Relaxed structures from a DFT study of these cases:
- Rh (Fm-3m)
- pseudomorphic Rh on Ag(111)

They can include metastable forms and reference structures, such as a clean host or a free molecule. Learned potentials proposed many of the starting structures, and made any amorphous part.

Whole layers (Ag8Rh, net moment 1 μB), relaxed in r2SCAN+rVV10 with the first 2 atoms held:
9
Lattice="2.8829 0 0 1.4414 2.4966 0 0 0 38.5" pbc="T T F"
Ag 1.441 0.832 2
Ag 2.883 1.664 4.354
Ag 0 0 6.705
Ag 1.441 0.833 9.062
Ag 2.883 1.665 11.418
Ag 2.883 0.001 13.779
Ag 1.441 0.833 16.135
Ag 2.883 1.666 18.487
Rh 2.883 0.001 20.73

Whole layers (Ag8Rh, net moment 1 μB), relaxed in r2SCAN+rVV10 with the first 2 atoms held:
9
Lattice="2.8829 0 0 1.4414 2.4966 0 0 0 38.5" pbc="T T F"
Ag 1.441 0.832 2
Ag 2.883 1.664 4.354
Ag 2.884 0.003 6.706
Ag 1.444 0.839 9.063
Ag 2.887 1.674 11.419
Ag 2.888 0.012 13.781
Ag 1.447 0.847 16.137
Ag 2.888 1.68 18.495
Rh 1.446 0.848 20.745

Whole layers (Ag8Rh, net moment 0.6 μB), relaxed in PBEsol with the first 2 atoms held:
9
Lattice="2.8668 0 0 1.4334 2.4827 0 0 0 38.2848" pbc="T T F"
Ag 1.433 0.828 1.989
Ag 2.867 1.655 4.33
Ag 0 0 6.665
Ag 1.433 0.827 9.009
Ag 2.867 1.655 11.351
Ag 1.433 2.482 13.697
Ag 1.433 0.827 16.035
Ag 2.867 1.654 18.368
Rh 1.433 2.482 20.585

Whole layers (Ag8Rh, net moment 0.6 μB), relaxed in rev-vdW-DF2 with the first 2 atoms held:
9
Lattice="2.9051 0 0 1.4526 2.5159 0 0 0 38.7976" pbc="T T F"
Ag 1.453 0.839 2.015
Ag 2.905 1.677 4.388
Ag 0 0 6.755
Ag 1.452 0.839 9.129
Ag 2.905 1.677 11.503
Ag 0 0 13.882
Ag 1.453 0.839 16.253
Ag 2.905 1.678 18.617
Rh 2.905 0 20.858

Whole layers (Ag8Rh, net moment 0.7 μB), relaxed in RPBE with the first 2 atoms held:
9
Lattice="2.9775 0 0 1.4888 2.5786 0 0 0 39.7643" pbc="T T F"
Ag 1.489 0.86 2.066
Ag 2.978 1.719 4.497
Ag 0 0 6.919
Ag 1.489 0.86 9.348
Ag 2.978 1.719 11.778
Ag 0 0 14.216
Ag 1.489 0.86 16.647
Ag 2.978 1.719 19.073
Rh 0 0 21.341

Whole layers (Ag8Rh2, net moment 2.7 μB), relaxed in r2SCAN+rVV10 with the first 2 atoms held:
10
Lattice="2.8829 0 0 1.4414 2.4966 0 0 0 38.5" pbc="T T F"
Ag 1.441 0.832 2
Ag 2.883 1.664 4.354
Ag 0 0 6.705
Ag 1.441 0.833 9.063
Ag 2.883 1.665 11.42
Ag 2.883 0.001 13.781
Ag 1.441 0.833 16.139
Ag 2.883 1.666 18.492
Rh 2.883 0.001 20.797
Rh 1.441 0.833 22.812

Whole layers (Ag8Rh2, net moment 2.7 μB), relaxed in r2SCAN+rVV10 with the first 2 atoms held:
10
Lattice="2.8829 0 0 1.4414 2.4966 0 0 0 38.5" pbc="T T F"
Ag 1.441 0.832 2
Ag 2.883 1.664 4.354
Ag 2.884 0.002 6.705
Ag 1.443 0.836 9.063
Ag 2.885 1.67 11.42
Ag 2.885 0.007 13.781
Ag 1.444 0.841 16.138
Ag 2.885 1.674 18.492
Rh 2.885 0.009 20.786
Rh 2.885 1.674 22.801

Whole layers (Ag8Rh2), relaxed in PBEsol with the first 2 atoms held:
10
Lattice="2.8668 0 0 1.4334 2.4827 0 0 0 38.2848" pbc="T T F"
Ag 1.433 0.828 1.989
Ag 2.867 1.655 4.33
Ag 1.431 2.474 6.667
Ag 1.428 0.81 9.012
Ag 2.859 1.629 11.356
Ag 1.424 2.451 13.704
Ag 1.422 0.791 16.046
Ag 2.855 1.616 18.382
Rh 1.421 2.443 20.652
Rh 2.855 1.615 22.628

Whole layers (Ag8Rh2, net moment 0.5 μB), relaxed in rev-vdW-DF2 with the first 2 atoms held:
10
Lattice="2.9051 0 0 1.4526 2.5159 0 0 0 38.7976" pbc="T T F"
Ag 1.453 0.839 2.015
Ag 2.905 1.677 4.388
Ag 0 0 6.756
Ag 1.452 0.839 9.132
Ag 2.905 1.677 11.507
Ag 0 0 13.887
Ag 1.452 0.839 16.262
Ag 2.905 1.677 18.628
Rh 0 0 20.918
Rh 2.905 1.677 22.898

Whole layers (Ag8Rh2, net moment 2.2 μB), relaxed in RPBE with the first 2 atoms held:
10
Lattice="2.9775 0 0 1.4888 2.5786 0 0 0 39.7643" pbc="T T F"
Ag 1.489 0.86 2.066
Ag 2.978 1.719 4.497
Ag 2.978 0.001 6.922
Ag 1.49 0.862 9.354
Ag 2.979 1.723 11.788
Ag 2.979 0.005 14.228
Ag 1.491 0.866 16.662
Ag 2.98 1.726 19.096
Rh 2.98 0.008 21.426
Rh 2.98 1.727 23.423

Whole layers (Ag8Rh3, net moment 3.6 μB), relaxed in r2SCAN+rVV10 with the first 2 atoms held:
11
Lattice="2.8829 0 0 1.4414 2.4966 0 0 0 38.5" pbc="T T F"
Ag 1.441 0.832 2
Ag 2.883 1.664 4.354
Ag 4.323 2.495 6.705
Ag 1.439 0.829 9.063
Ag 2.879 1.66 11.419
Ag 4.321 2.492 13.78
Ag 1.438 0.829 16.136
Ag 2.881 1.662 18.487
Rh 4.323 2.495 20.768
Rh 2.881 1.663 22.818
Rh 4.323 2.495 24.846

Whole layers (Ag8Rh3, net moment 1.8 μB), relaxed in r2SCAN+rVV10 with the first 2 atoms held:
11
Lattice="2.8829 0 0 1.4414 2.4966 0 0 0 38.5" pbc="T T F"
Ag 1.441 0.832 2
Ag 2.883 1.664 4.354
Ag 4.323 2.496 6.704
Ag 1.44 0.832 9.061
Ag 2.88 1.663 11.415
Ag 4.321 2.495 13.775
Ag 1.438 0.83 16.129
Ag 2.88 1.662 18.474
Rh 4.321 2.494 20.76
Rh 2.88 1.661 22.799
Rh 1.438 0.829 24.827

Whole layers (Ag8Rh3, net moment 0.7 μB), relaxed in PBEsol with the first 2 atoms held:
11
Lattice="2.8668 0 0 1.4334 2.4827 0 0 0 38.2848" pbc="T T F"
Ag 1.433 0.828 1.989
Ag 2.867 1.655 4.33
Ag 0 0 6.666
Ag 1.433 0.828 9.01
Ag 2.867 1.655 11.353
Ag 0 0 13.7
Ag 1.433 0.828 16.04
Ag 2.867 1.655 18.376
Rh 0 0 20.641
Rh 2.867 1.655 22.657
Rh 0 0 24.66

Whole layers (Ag8Rh3, net moment 1.1 μB), relaxed in rev-vdW-DF2 with the first 2 atoms held:
11
Lattice="2.9051 0 0 1.4526 2.5159 0 0 0 38.7976" pbc="T T F"
Ag 1.453 0.839 2.015
Ag 2.905 1.677 4.388
Ag 4.356 2.514 6.756
Ag 1.449 0.836 9.131
Ag 2.9 1.673 11.506
Ag 4.352 2.511 13.885
Ag 1.445 0.832 16.258
Ag 2.897 1.67 18.625
Rh 4.349 2.508 20.91
Rh 2.896 1.669 22.932
Rh 4.348 2.508 24.941

Whole layers (Ag8Rh3, net moment 2.5 μB), relaxed in RPBE with the first 2 atoms held:
11
Lattice="2.9775 0 0 1.4888 2.5786 0 0 0 39.7643" pbc="T T F"
Ag 1.489 0.86 2.066
Ag 2.978 1.719 4.497
Ag 0 0 6.922
Ag 1.489 0.86 9.355
Ag 2.978 1.719 11.789
Ag 0 0 14.229
Ag 1.489 0.86 16.663
Ag 2.977 1.719 19.094
Rh 0 0 21.414
Rh 2.977 1.719 23.437
Rh 0 0 25.445

Whole layers (Ag8Rh, net moment 0.4 μB), relaxed in r2SCAN+rVV10 with the first 2 atoms held:
9
Lattice="2.8829 0 0 1.4414 2.4966 0 0 0 38.5" pbc="T T F"
Ag 1.441 0.832 2
Ag 2.883 1.664 4.354
Ag 0 0 6.707
Ag 1.441 0.832 9.069
Ag 2.883 1.664 11.43
Ag 0 0 13.792
Ag 1.441 0.832 16.128
Rh 2.883 1.664 18.369
Ag 0 0 20.603

Whole layers (Ag8Rh, net moment 0.6 μB), relaxed in r2SCAN+rVV10 with the first 2 atoms held:
9
Lattice="2.8829 0 0 1.4414 2.4966 0 0 0 38.5" pbc="T T F"
Ag 1.441 0.832 2
Ag 2.883 1.664 4.354
Ag 0 0 6.707
Ag 1.441 0.832 9.068
Ag 2.883 1.665 11.431
Ag 2.883 0.001 13.792
Ag 1.441 0.833 16.134
Rh 2.883 1.665 18.384
Ag 1.441 0.833 20.627

Whole layers (Ag8Rh), relaxed in PBEsol with the first 2 atoms held:
9
Lattice="2.8668 0 0 1.4334 2.4827 0 0 0 38.2848" pbc="T T F"
Ag 1.433 0.828 1.989
Ag 2.867 1.655 4.33
Ag 0 0 6.666
Ag 1.433 0.828 9.013
Ag 2.867 1.655 11.358
Ag 0 0 13.704
Ag 1.433 0.828 16.026
Rh 2.867 1.655 18.259
Ag 0 0 20.481

Whole layers (Ag8Rh, net moment 0.1 μB), relaxed in rev-vdW-DF2 with the first 2 atoms held:
9
Lattice="2.9051 0 0 1.4526 2.5159 0 0 0 38.7976" pbc="T T F"
Ag 1.453 0.839 2.015
Ag 2.905 1.677 4.388
Ag 0 0 6.758
Ag 1.453 0.839 9.136
Ag 2.905 1.677 11.516
Ag 0 0 13.896
Ag 1.453 0.839 16.251
Rh 2.905 1.677 18.506
Ag 0 0 20.755

Whole layers (Ag8Rh, net moment 0.3 μB), relaxed in RPBE with the first 2 atoms held:
9
Lattice="2.9775 0 0 1.4888 2.5786 0 0 0 39.7643" pbc="T T F"
Ag 1.489 0.86 2.066
Ag 2.978 1.719 4.497
Ag 0 0 6.924
Ag 1.489 0.859 9.361
Ag 2.978 1.719 11.801
Ag 0 0 14.245
Ag 1.489 0.859 16.661
Rh 2.977 1.719 18.945
Ag 0 0 21.216
